Relaxed structures from a DFT study of these cases:
- a 2-atom Ti cluster on Co(0001)
- a single Ti adatom on Co(0001)
- a 3-atom Ti cluster on Co(0001)
- a 4-atom Ti cluster on Co(0001)

They can include metastable forms and reference structures, such as a clean host or a free molecule. Learned potentials proposed many of the starting structures, and made any amorphous part.

A slab (Co64Ti, net moment 108.7 μB), relaxed in RPBE with the first 32 atoms held:
65
Lattice="10.0624 0 0 5.0312 8.7143 0 0 0 25.014" pbc="T T F"
Co 0 0 2.042
Co 2.516 0 2.042
Co 5.031 0 2.042
Co 7.547 0 2.042
Co 1.258 2.179 2.042
Co 3.773 2.179 2.042
Co 6.289 2.179 2.042
Co 8.804 2.179 2.042
Co 2.516 4.357 2.042
Co 5.031 4.357 2.042
Co 7.547 4.357 2.042
Co 10.062 4.357 2.042
Co 3.773 6.536 2.042
Co 6.289 6.536 2.042
Co 8.804 6.536 2.042
Co 11.32 6.536 2.042
Co 2.516 1.452 4.087
Co 5.031 1.452 4.087
Co 7.547 1.452 4.087
Co 10.062 1.452 4.087
Co 3.773 3.631 4.087
Co 6.289 3.631 4.087
Co 8.804 3.631 4.087
Co 11.32 3.631 4.087
Co 5.031 5.81 4.087
Co 7.547 5.81 4.087
Co 10.062 5.81 4.087
Co 12.578 5.81 4.087
Co 6.289 7.988 4.087
Co 8.804 7.988 4.087
Co 11.32 7.988 4.087
Co 13.836 7.988 4.087
Co 2.519 0.002 6.189
Co 5.03 0.002 6.189
Co 3.775 2.176 6.189
Co 6.292 2.181 6.176
Co 8.806 2.176 6.177
Co 11.319 2.181 6.176
Co 2.526 4.346 6.159
Co 5.023 4.346 6.159
Co 7.545 4.36 6.177
Co 10.067 4.36 6.177
Co 3.774 6.536 6.18
Co 8.806 6.534 6.176
Co 6.296 6.55 6.159
Co 11.315 6.551 6.159
Co 5.047 8.713 6.159
Co 12.564 8.713 6.159
Co 2.513 1.454 8.14
Co 5.035 1.455 8.14
Co 7.549 1.45 8.137
Co 10.062 1.45 8.137
Co 6.288 3.634 8.137
Co 8.805 3.631 8.124
Co 11.322 3.634 8.137
Co 5.078 5.783 8.148
Co 7.545 5.81 8.137
Co 10.066 5.81 8.137
Co 12.532 5.783 8.148
Co 8.805 7.985 8.14
Co 13.836 8.042 8.148
Co 3.774 3.657 8.168
Co 6.267 7.975 8.169
Co 11.344 7.976 8.169
Ti 3.776 6.537 9.847

A slab (Co64Ti, net moment 114.5 μB), relaxed in r2SCAN+rVV10 with the first 32 atoms held:
65
Lattice="9.8556 0 0 4.9278 8.5352 0 0 0 24.5" pbc="T T F"
Co 0 0 2
Co 2.464 0 2
Co 4.928 0 2
Co 7.392 0 2
Co 1.232 2.134 2
Co 3.695 2.134 2
Co 6.16 2.134 2
Co 8.623 2.134 2
Co 2.464 4.268 2
Co 4.928 4.268 2
Co 7.392 4.268 2
Co 9.855 4.268 2
Co 3.695 6.402 2
Co 6.16 6.402 2
Co 8.623 6.402 2
Co 11.087 6.402 2
Co 2.464 1.422 4.003
Co 4.928 1.422 4.003
Co 7.392 1.422 4.003
Co 9.855 1.422 4.003
Co 3.695 3.556 4.003
Co 6.16 3.556 4.003
Co 8.623 3.556 4.003
Co 11.087 3.556 4.003
Co 4.928 5.691 4.003
Co 7.392 5.691 4.003
Co 9.855 5.691 4.003
Co 12.32 5.691 4.003
Co 6.16 7.824 4.003
Co 8.623 7.824 4.003
Co 11.087 7.824 4.003
Co 13.552 7.824 4.003
Co 0.015 -0.001 6.057
Co 2.468 0.003 6.088
Co 4.924 0.003 6.088
Co 7.377 -0.001 6.057
Co 3.696 2.13 6.088
Co 6.161 2.135 6.073
Co 8.624 2.129 6.074
Co 11.087 2.135 6.073
Co 2.473 4.255 6.057
Co 4.92 4.255 6.056
Co 7.388 4.271 6.074
Co 9.861 4.271 6.074
Co 3.696 6.402 6.075
Co 6.167 6.415 6.057
Co 8.624 6.401 6.073
Co 11.081 6.415 6.057
Co 2.462 1.424 8.003
Co 4.931 1.424 8.003
Co 7.392 1.423 8.001
Co 9.856 1.423 8.001
Co 3.696 3.587 8.03
Co 6.16 3.557 8.001
Co 8.624 3.557 7.988
Co 11.088 3.557 8.001
Co 4.969 5.667 7.996
Co 7.392 5.69 8.001
Co 9.856 5.69 8.001
Co 12.279 5.667 7.996
Co 6.134 7.809 8.03
Co 8.624 7.822 8.003
Co 11.114 7.809 8.03
Co 13.552 7.872 7.996
Ti 3.698 6.402 9.739

A slab (Co64Ti2, net moment 106.7 μB), relaxed in RPBE with the first 32 atoms held:
66
Lattice="10.0624 0 0 5.0312 8.7143 0 0 0 25.014" pbc="T T F"
Co 0 0 2.042
Co 2.516 0 2.042
Co 5.031 0 2.042
Co 7.547 0 2.042
Co 1.258 2.179 2.042
Co 3.773 2.179 2.042
Co 6.289 2.179 2.042
Co 8.804 2.179 2.042
Co 2.516 4.357 2.042
Co 5.031 4.357 2.042
Co 7.547 4.357 2.042
Co 10.062 4.357 2.042
Co 3.773 6.536 2.042
Co 6.289 6.536 2.042
Co 8.804 6.536 2.042
Co 11.32 6.536 2.042
Co 2.516 1.452 4.087
Co 5.031 1.452 4.087
Co 7.547 1.452 4.087
Co 10.062 1.452 4.087
Co 3.773 3.631 4.087
Co 6.289 3.631 4.087
Co 8.804 3.631 4.087
Co 11.32 3.631 4.087
Co 5.031 5.81 4.087
Co 7.547 5.81 4.087
Co 10.062 5.81 4.087
Co 12.578 5.81 4.087
Co 6.289 7.988 4.087
Co 8.804 7.988 4.087
Co 11.32 7.988 4.087
Co 13.836 7.988 4.087
Co 6.264 2.179 6.137
Co 8.819 2.181 6.146
Co 10.069 4.345 6.146
Co 13.831 6.54 6.119
Co 8.793 6.56 6.138
Co 2.516 0.003 6.184
Co 5.028 0.003 6.18
Co 10.065 0.015 6.175
Co 1.26 2.179 6.2
Co 3.773 2.179 6.184
Co 12.567 4.349 6.174
Co 5.027 4.363 6.171
Co 7.549 4.358 6.167
Co 6.283 6.539 6.171
Co 11.332 6.543 6.173
Co 12.579 8.703 6.173
Co 2.519 1.452 8.147
Co 7.541 1.534 8.103
Co 3.773 3.632 8.141
Co 6.289 3.639 8.123
Co 8.811 3.629 8.148
Co 5.03 5.811 8.134
Co 7.541 5.808 8.123
Co 9.99 5.775 8.104
Co 6.289 7.99 8.142
Co 5.051 1.445 8.162
Co 10.047 1.45 8.182
Co 11.315 3.647 8.181
Co 12.632 5.793 8.176
Co 8.822 7.977 8.162
Co 13.878 7.951 8.177
Co 11.301 8.001 8.274
Ti 7.741 0.309 9.865
Ti 11.156 6.22 9.865

A slab (Co64Ti2, net moment 112.3 μB), relaxed in r2SCAN+rVV10 with the first 32 atoms held:
66
Lattice="9.8556 0 0 4.9278 8.5352 0 0 0 24.5" pbc="T T F"
Co 0 0 2
Co 2.464 0 2
Co 4.928 0 2
Co 7.392 0 2
Co 1.232 2.134 2
Co 3.695 2.134 2
Co 6.16 2.134 2
Co 8.623 2.134 2
Co 2.464 4.268 2
Co 4.928 4.268 2
Co 7.392 4.268 2
Co 9.855 4.268 2
Co 3.695 6.402 2
Co 6.16 6.402 2
Co 8.623 6.402 2
Co 11.087 6.402 2
Co 2.464 1.422 4.003
Co 4.928 1.422 4.003
Co 7.392 1.422 4.003
Co 9.855 1.422 4.003
Co 3.695 3.556 4.003
Co 6.16 3.556 4.003
Co 8.623 3.556 4.003
Co 11.087 3.556 4.003
Co 4.928 5.691 4.003
Co 7.392 5.691 4.003
Co 9.855 5.691 4.003
Co 12.32 5.691 4.003
Co 6.16 7.824 4.003
Co 8.623 7.824 4.003
Co 11.087 7.824 4.003
Co 13.552 7.824 4.003
Co 6.13 2.137 6.03
Co 8.642 2.136 6.048
Co 9.863 4.252 6.048
Co 8.606 6.427 6.031
Co 13.549 6.403 6.009
Co 2.461 0.006 6.086
Co 4.928 0.001 6.091
Co 9.857 0.019 6.08
Co 1.234 2.133 6.109
Co 3.69 2.134 6.086
Co 4.918 4.273 6.075
Co 7.396 4.266 6.078
Co 12.304 4.258 6.08
Co 6.151 6.408 6.075
Co 11.099 6.416 6.084
Co 12.314 8.518 6.084
Co 7.381 1.502 7.935
Co 9.782 5.661 7.935
Co 2.462 1.424 8.015
Co 4.948 1.413 8.026
Co 3.691 3.555 8.009
Co 6.159 3.566 7.996
Co 8.623 3.558 8.038
Co 4.929 5.69 7.996
Co 7.384 5.688 7.996
Co 12.366 5.695 8.025
Co 6.159 7.829 8.009
Co 8.643 7.812 8.026
Co 13.571 7.782 8.025
Co 9.832 1.418 8.061
Co 11.081 3.58 8.061
Co 11.073 7.834 8.174
Ti 7.615 0.351 9.762
Ti 10.898 6.036 9.762

A slab (Co64Ti3, net moment 105.5 μB), relaxed in RPBE with the first 32 atoms held:
67
Lattice="10.0624 0 0 5.0312 8.7143 0 0 0 25.014" pbc="T T F"
Co 0 0 2.042
Co 2.516 0 2.042
Co 5.031 0 2.042
Co 7.547 0 2.042
Co 1.258 2.179 2.042
Co 3.773 2.179 2.042
Co 6.289 2.179 2.042
Co 8.804 2.179 2.042
Co 2.516 4.357 2.042
Co 5.031 4.357 2.042
Co 7.547 4.357 2.042
Co 10.062 4.357 2.042
Co 3.773 6.536 2.042
Co 6.289 6.536 2.042
Co 8.804 6.536 2.042
Co 11.32 6.536 2.042
Co 2.516 1.452 4.087
Co 5.031 1.452 4.087
Co 7.547 1.452 4.087
Co 10.062 1.452 4.087
Co 3.773 3.631 4.087
Co 6.289 3.631 4.087
Co 8.804 3.631 4.087
Co 11.32 3.631 4.087
Co 5.031 5.81 4.087
Co 7.547 5.81 4.087
Co 10.062 5.81 4.087
Co 12.578 5.81 4.087
Co 6.289 7.988 4.087
Co 8.804 7.988 4.087
Co 11.32 7.988 4.087
Co 13.836 7.988 4.087
Co 3.753 2.176 6.139
Co 6.312 2.176 6.138
Co 7.561 4.341 6.139
Co 12.566 4.341 6.139
Co 6.282 6.557 6.139
Co 13.845 6.557 6.139
Co 2.508 0.006 6.176
Co 7.556 0.005 6.176
Co 10.063 0.004 6.2
Co 8.808 2.178 6.2
Co 11.319 2.178 6.2
Co 10.064 4.348 6.176
Co 5.033 4.358 6.169
Co 8.822 6.546 6.161
Co 11.305 6.545 6.16
Co 10.063 8.696 6.16
Co 5.032 1.535 8.083
Co 3.775 3.632 8.136
Co 6.29 3.631 8.136
Co 5.032 5.81 8.136
Co 7.477 5.769 8.084
Co 12.65 5.769 8.083
Co 2.53 1.451 8.171
Co 7.534 1.451 8.172
Co 10.063 1.453 8.15
Co 8.801 3.644 8.172
Co 11.326 3.645 8.171
Co 6.299 7.978 8.172
Co 13.828 7.978 8.172
Co 10.063 5.764 8.267
Co 8.766 8.012 8.267
Co 11.361 8.011 8.268
Ti 5.039 0.378 9.902
Ti 8.486 6.355 9.903
Ti 11.647 6.352 9.903

A slab (Co64Ti3, net moment 109.9 μB), relaxed in r2SCAN+rVV10 with the first 32 atoms held:
67
Lattice="9.8556 0 0 4.9278 8.5352 0 0 0 24.5" pbc="T T F"
Co 0 0 2
Co 2.464 0 2
Co 4.928 0 2
Co 7.392 0 2
Co 1.232 2.134 2
Co 3.695 2.134 2
Co 6.16 2.134 2
Co 8.623 2.134 2
Co 2.464 4.268 2
Co 4.928 4.268 2
Co 7.392 4.268 2
Co 9.855 4.268 2
Co 3.695 6.402 2
Co 6.16 6.402 2
Co 8.623 6.402 2
Co 11.087 6.402 2
Co 2.464 1.422 4.003
Co 4.928 1.422 4.003
Co 7.392 1.422 4.003
Co 9.855 1.422 4.003
Co 3.695 3.556 4.003
Co 6.16 3.556 4.003
Co 8.623 3.556 4.003
Co 11.087 3.556 4.003
Co 4.928 5.691 4.003
Co 7.392 5.691 4.003
Co 9.855 5.691 4.003
Co 12.32 5.691 4.003
Co 6.16 7.824 4.003
Co 8.623 7.824 4.003
Co 11.087 7.824 4.003
Co 13.552 7.824 4.003
Co 3.668 2.132 6.033
Co 6.188 2.132 6.033
Co 7.407 4.245 6.034
Co 12.304 4.245 6.034
Co 6.148 6.426 6.034
Co 13.564 6.426 6.034
Co 2.46 0.003 6.078
Co 7.396 0.003 6.078
Co 9.856 0.006 6.099
Co 8.628 2.131 6.099
Co 11.083 2.131 6.099
Co 4.928 4.268 6.083
Co 9.856 4.263 6.078
Co 8.642 6.412 6.067
Co 11.069 6.412 6.067
Co 9.856 8.514 6.067
Co 4.928 1.508 7.91
Co 7.318 5.648 7.911
Co 12.393 5.648 7.911
Co 2.48 1.417 8.038
Co 7.376 1.417 8.039
Co 9.856 1.423 8.017
Co 3.701 3.559 8.031
Co 6.156 3.559 8.03
Co 8.621 3.573 8.038
Co 11.09 3.573 8.038
Co 4.928 5.685 8.03
Co 6.173 7.814 8.039
Co 13.539 7.814 8.039
Co 9.856 5.653 8.135
Co 8.592 7.843 8.135
Co 11.12 7.843 8.134
Ti 4.931 0.43 9.775
Ti 8.254 6.19 9.776
Ti 11.46 6.189 9.775

A slab (Co64Ti4, net moment 103.2 μB), relaxed in RPBE with the first 32 atoms held:
68
Lattice="10.0624 0 0 5.0312 8.7143 0 0 0 25.014" pbc="T T F"
Co 0 0 2.042
Co 2.516 0 2.042
Co 5.031 0 2.042
Co 7.547 0 2.042
Co 1.258 2.179 2.042
Co 3.773 2.179 2.042
Co 6.289 2.179 2.042
Co 8.804 2.179 2.042
Co 2.516 4.357 2.042
Co 5.031 4.357 2.042
Co 7.547 4.357 2.042
Co 10.062 4.357 2.042
Co 3.773 6.536 2.042
Co 6.289 6.536 2.042
Co 8.804 6.536 2.042
Co 11.32 6.536 2.042
Co 2.516 1.452 4.087
Co 5.031 1.452 4.087
Co 7.547 1.452 4.087
Co 10.062 1.452 4.087
Co 3.773 3.631 4.087
Co 6.289 3.631 4.087
Co 8.804 3.631 4.087
Co 11.32 3.631 4.087
Co 5.031 5.81 4.087
Co 7.547 5.81 4.087
Co 10.062 5.81 4.087
Co 12.578 5.81 4.087
Co 6.289 7.988 4.087
Co 8.804 7.988 4.087
Co 11.32 7.988 4.087
Co 13.836 7.988 4.087
Co 2.517 0 6.096
Co 3.785 2.164 6.144
Co 8.782 2.15 6.13
Co 7.532 4.36 6.146
Co 10.064 4.359 6.095
Co 12.571 4.374 6.144
Co 6.284 6.522 6.146
Co 15.058 8.709 6.13
Co 6.282 2.17 6.187
Co 11.317 2.177 6.167
Co 5.051 4.368 6.172
Co 8.815 6.542 6.169
Co 11.319 6.537 6.2
Co 13.825 6.534 6.187
Co 10.063 8.713 6.2
Co 12.569 8.709 6.196
Co 2.523 1.467 8.14
Co 10.064 1.453 8.126
Co 3.724 3.602 8.096
Co 8.884 3.586 8.058
Co 11.336 3.63 8.14
Co 6.29 8.08 8.058
Co 5.038 1.466 8.208
Co 7.547 1.462 8.173
Co 10.091 5.732 8.212
Co 7.595 5.838 8.218
Co 12.593 5.809 8.208
Co 11.336 7.997 8.201
Co 13.844 7.984 8.173
Co 8.752 8.052 8.212
Co 6.324 3.604 8.267
Co 5.025 5.854 8.267
Ti 4.787 4.216 9.902
Ti 8.008 4.302 9.92
Ti 6.471 6.963 9.92
Ti 9.72 7.064 9.944

A slab (Co64Ti4, net moment 110.3 μB), relaxed in RPBE with the first 32 atoms held:
68
Lattice="10.0624 0 0 5.0312 8.7143 0 0 0 25.014" pbc="T T F"
Co 0 0 2.042
Co 2.516 0 2.042
Co 5.031 0 2.042
Co 7.547 0 2.042
Co 1.258 2.179 2.042
Co 3.773 2.179 2.042
Co 6.289 2.179 2.042
Co 8.804 2.179 2.042
Co 2.516 4.357 2.042
Co 5.031 4.357 2.042
Co 7.547 4.357 2.042
Co 10.062 4.357 2.042
Co 3.773 6.536 2.042
Co 6.289 6.536 2.042
Co 8.804 6.536 2.042
Co 11.32 6.536 2.042
Co 2.516 1.452 4.087
Co 5.031 1.452 4.087
Co 7.547 1.452 4.087
Co 10.062 1.452 4.087
Co 3.773 3.631 4.087
Co 6.289 3.631 4.087
Co 8.804 3.631 4.087
Co 11.32 3.631 4.087
Co 5.031 5.81 4.087
Co 7.547 5.81 4.087
Co 10.062 5.81 4.087
Co 12.578 5.81 4.087
Co 6.289 7.988 4.087
Co 8.804 7.988 4.087
Co 11.32 7.988 4.087
Co 13.836 7.988 4.087
Co 3.754 2.177 6.142
Co 6.312 2.177 6.142
Co 7.562 4.341 6.142
Co 12.566 4.341 6.142
Co 6.283 6.557 6.142
Co 13.846 6.557 6.142
Co 2.508 0.006 6.17
Co 7.557 0.006 6.17
Co 10.064 0.005 6.197
Co 8.81 2.178 6.197
Co 11.319 2.178 6.197
Co 10.064 4.348 6.17
Co 5.033 4.359 6.176
Co 8.819 6.544 6.157
Co 11.309 6.544 6.157
Co 10.064 8.7 6.157
Co 5.033 1.529 8.078
Co 10.064 1.453 8.149
Co 3.776 3.632 8.143
Co 6.29 3.632 8.143
Co 5.033 5.809 8.143
Co 7.482 5.772 8.078
Co 12.646 5.772 8.078
Co 2.538 1.446 8.166
Co 7.528 1.447 8.166
Co 8.802 3.653 8.167
Co 11.326 3.653 8.166
Co 10.064 5.785 8.236
Co 6.307 7.974 8.166
Co 8.784 8.002 8.236
Co 11.344 8.002 8.236
Co 13.821 7.975 8.166
Ti 5.03 0.27 10.011
Ti 8.573 6.399 10.011
Ti 11.556 6.402 10.011
Ti 10.062 7.262 12.135

A slab (Co64Ti4, net moment 103.4 μB), relaxed in RPBE with the first 32 atoms held:
68
Lattice="10.0624 0 0 5.0312 8.7143 0 0 0 25.014" pbc="T T F"
Co 0 0 2.042
Co 2.516 0 2.042
Co 5.031 0 2.042
Co 7.547 0 2.042
Co 1.258 2.179 2.042
Co 3.773 2.179 2.042
Co 6.289 2.179 2.042
Co 8.804 2.179 2.042
Co 2.516 4.357 2.042
Co 5.031 4.357 2.042
Co 7.547 4.357 2.042
Co 10.062 4.357 2.042
Co 3.773 6.536 2.042
Co 6.289 6.536 2.042
Co 8.804 6.536 2.042
Co 11.32 6.536 2.042
Co 2.516 1.452 4.087
Co 5.031 1.452 4.087
Co 7.547 1.452 4.087
Co 10.062 1.452 4.087
Co 3.773 3.631 4.087
Co 6.289 3.631 4.087
Co 8.804 3.631 4.087
Co 11.32 3.631 4.087
Co 5.031 5.81 4.087
Co 7.547 5.81 4.087
Co 10.062 5.81 4.087
Co 12.578 5.81 4.087
Co 6.289 7.988 4.087
Co 8.804 7.988 4.087
Co 11.32 7.988 4.087
Co 13.836 7.988 4.087
Co 0.021 0.001 6.131
Co 1.279 2.166 6.124
Co 8.823 2.201 6.127
Co 2.528 4.38 6.14
Co 10.056 4.383 6.134
Co 12.558 8.702 6.109
Co 2.517 0.006 6.18
Co 5.028 0.014 6.197
Co 3.775 2.179 6.155
Co 6.278 2.157 6.163
Co 5.024 4.357 6.18
Co 7.554 4.372 6.156
Co 3.782 6.521 6.158
Co 6.303 6.538 6.171
Co 11.319 6.544 6.164
Co 8.819 6.551 6.201
Co 10.086 1.449 8.123
Co 7.664 1.453 8.083
Co 6.365 3.596 8.145
Co 11.256 3.592 8.067
Co 8.746 7.988 8.144
Co 13.866 8.049 8.081
Co 2.497 1.454 8.16
Co 3.702 3.595 8.229
Co 8.812 3.628 8.153
Co 7.545 5.794 8.167
Co 10.05 5.769 8.176
Co 6.271 7.976 8.167
Co 4.948 1.501 8.255
Co 5.091 5.801 8.257
Co 12.569 5.843 8.266
Ti 11.31 8.002 8.402
Co 6.459 1.816 9.947
Ti 12.04 4.366 9.917
Ti 14.003 6.864 9.922
Ti 5.078 3.995 9.989

A slab (Co64Ti4, net moment 106.6 μB), relaxed in r2SCAN+rVV10 with the first 32 atoms held:
68
Lattice="9.8556 0 0 4.9278 8.5352 0 0 0 24.5" pbc="T T F"
Co 0 0 2
Co 2.464 0 2
Co 4.928 0 2
Co 7.392 0 2
Co 1.232 2.134 2
Co 3.695 2.134 2
Co 6.16 2.134 2
Co 8.623 2.134 2
Co 2.464 4.268 2
Co 4.928 4.268 2
Co 7.392 4.268 2
Co 9.855 4.268 2
Co 3.695 6.402 2
Co 6.16 6.402 2
Co 8.623 6.402 2
Co 11.087 6.402 2
Co 2.464 1.422 4.003
Co 4.928 1.422 4.003
Co 7.392 1.422 4.003
Co 9.855 1.422 4.003
Co 3.695 3.556 4.003
Co 6.16 3.556 4.003
Co 8.623 3.556 4.003
Co 11.087 3.556 4.003
Co 4.928 5.691 4.003
Co 7.392 5.691 4.003
Co 9.855 5.691 4.003
Co 12.32 5.691 4.003
Co 6.16 7.824 4.003
Co 8.623 7.824 4.003
Co 11.087 7.824 4.003
Co 13.552 7.824 4.003
Co 2.476 0.006 6.001
Co 3.712 2.114 6.049
Co 8.602 2.101 6.026
Co 7.37 4.268 6.042
Co 9.867 4.275 6.001
Co 12.31 4.291 6.049
Co 6.149 6.382 6.042
Co 14.744 8.533 6.026
Co 1.232 2.134 6.085
Co 6.152 2.126 6.098
Co 4.942 4.276 6.075
Co 8.631 6.406 6.077
Co 11.082 6.4 6.103
Co 13.541 6.399 6.098
Co 9.851 8.531 6.103
Co 12.311 8.53 6.086
Co 3.643 3.526 7.939
Co 8.699 3.507 7.89
Co 6.155 7.914 7.89
Co 2.468 1.438 8.031
Co 7.39 1.437 8.038
Co 9.861 1.426 8.014
Co 11.103 3.553 8.031
Co 13.563 7.815 8.038
Co 4.936 1.44 8.102
Co 6.193 3.538 8.127
Co 9.854 5.633 8.07
Co 4.929 5.728 8.127
Co 7.419 5.706 8.073
Co 12.338 5.689 8.102
Co 11.114 7.84 8.051
Co 8.573 7.852 8.07
Ti 4.672 4.121 9.793
Ti 7.947 4.243 9.809
Ti 6.415 6.897 9.81
Ti 9.707 7.028 9.854

A slab (Co64Ti4, net moment 116.1 μB), relaxed in r2SCAN+rVV10 with the first 32 atoms held:
68
Lattice="9.8556 0 0 4.9278 8.5352 0 0 0 24.5" pbc="T T F"
Co 0 0 2
Co 2.464 0 2
Co 4.928 0 2
Co 7.392 0 2
Co 1.232 2.134 2
Co 3.695 2.134 2
Co 6.16 2.134 2
Co 8.623 2.134 2
Co 2.464 4.268 2
Co 4.928 4.268 2
Co 7.392 4.268 2
Co 9.855 4.268 2
Co 3.695 6.402 2
Co 6.16 6.402 2
Co 8.623 6.402 2
Co 11.087 6.402 2
Co 2.464 1.422 4.003
Co 4.928 1.422 4.003
Co 7.392 1.422 4.003
Co 9.855 1.422 4.003
Co 3.695 3.556 4.003
Co 6.16 3.556 4.003
Co 8.623 3.556 4.003
Co 11.087 3.556 4.003
Co 4.928 5.691 4.003
Co 7.392 5.691 4.003
Co 9.855 5.691 4.003
Co 12.32 5.691 4.003
Co 6.16 7.824 4.003
Co 8.623 7.824 4.003
Co 11.087 7.824 4.003
Co 13.552 7.824 4.003
Co 3.672 2.132 6.042
Co 6.185 2.132 6.041
Co 7.407 4.248 6.042
Co 12.306 4.248 6.042
Co 6.15 6.425 6.042
Co 13.562 6.425 6.042
Co 2.458 0.004 6.073
Co 7.399 0.004 6.073
Co 9.856 0.008 6.101
Co 8.631 2.131 6.101
Co 11.082 2.131 6.101
Co 4.928 4.268 6.09
Co 9.856 4.261 6.073
Co 8.634 6.408 6.053
Co 11.079 6.408 6.053
Co 9.856 8.524 6.053
Co 4.929 1.503 7.932
Co 7.323 5.651 7.932
Co 12.389 5.651 7.932
Co 2.486 1.415 8.033
Co 7.371 1.415 8.033
Co 9.856 1.423 8.02
Co 3.698 3.558 8.026
Co 6.159 3.558 8.026
Co 8.62 3.579 8.033
Co 11.092 3.579 8.033
Co 4.928 5.689 8.026
Co 6.178 7.81 8.033
Co 13.535 7.81 8.033
Co 9.856 5.684 8.084
Co 8.619 7.827 8.084
Co 11.094 7.828 8.084
Ti 4.927 0.296 9.874
Ti 8.369 6.253 9.874
Ti 11.344 6.255 9.874
Ti 9.855 7.113 11.964
